Relaxed crystal structures

CaP (P-62m), relaxed in r2SCAN:
{"group": "P-62m", "cell": {"a": 7.638, "c": 5.724}, "sites": [["Ca", "3f", 0.3083, 0, 0], ["Ca", "3g", 0.6428, 0, 0.5], ["P", "2e", 0, 0, 0.3042], ["P", "4h", "1/3", "2/3", 0.2007]]}

Na3Ca3AlAs4 (P63mc), relaxed in r2SCAN:
{"group": "P6_3mc", "cell": {"a": 9.392, "c": 7.195}, "sites": [["Na", "6c", 0.1369, 0.8631, 0], ["Ca", "6c", 0.4748, 0.5252, 0.3291], ["Al", "2b", "1/3", "2/3", 0.7072], ["As", "2b", "1/3", "2/3", 0.0563], ["As", "6c", 0.1902, 0.8098, 0.6008]]}

CaSeO3 (P21), relaxed in r2SCAN:
{"group": "P2_1", "cell": {"a": 8.579, "b": 5.585, "c": 11.193, "beta": 110.32}, "sites": [["Ca", "2a", 0.0029, 0, 0.1363], ["Ca", "2a", 0.0216, 0.949, 0.614], ["Ca", "2a", 0.2971, 0.9891, 0.9524], ["Se", "2a", 0.2277, 0.4864, 0.1637], ["Se", "2a", 0.2843, 0.9334, 0.4697], ["Se", "2a", 0.3206, 0.4349, 0.7674], ["O", "2a", 0.0564, 0.4253, 0.2012], ["O", "2a", 0.1642, 0.2436, 0.7657], ["O", "2a", 0.1604, 0.7183, 0.0579], ["O", "2a", 0.1661, 0.1615, 0.4928], ["O", "2a", 0.1779, 0.7084, 0.5103], ["O", "2a", 0.1986, 0.2604, 0.0552], ["O", "2a", 0.2318, 0.6906, 0.7995], ["O", "2a", 0.2285, 0.9133, 0.3106], ["O", "2a", 0.4564, 0.3471, 0.9119]]}

Ca(OH)Cl (P63mc), relaxed in r2SCAN:
{"group": "P6_3mc", "cell": {"a": 3.866, "c": 9.81}, "sites": [["Ca", "2b", "1/3", "2/3", 0], ["O", "2a", 0, 0, 0.0667], ["H", "2a", 0, 0, 0.1652], ["Cl", "2b", "1/3", "2/3", 0.3164]]}

CaCl2 (Pbcn), relaxed in r2SCAN:
{"group": "Pbcn", "cell": {"a": 6.289, "b": 7.655, "c": 6.924}, "sites": [["Ca", "4c", 0, 0.1524, 0.25], ["Cl", "8d", 0.2373, 0.109, 0.5785]]}
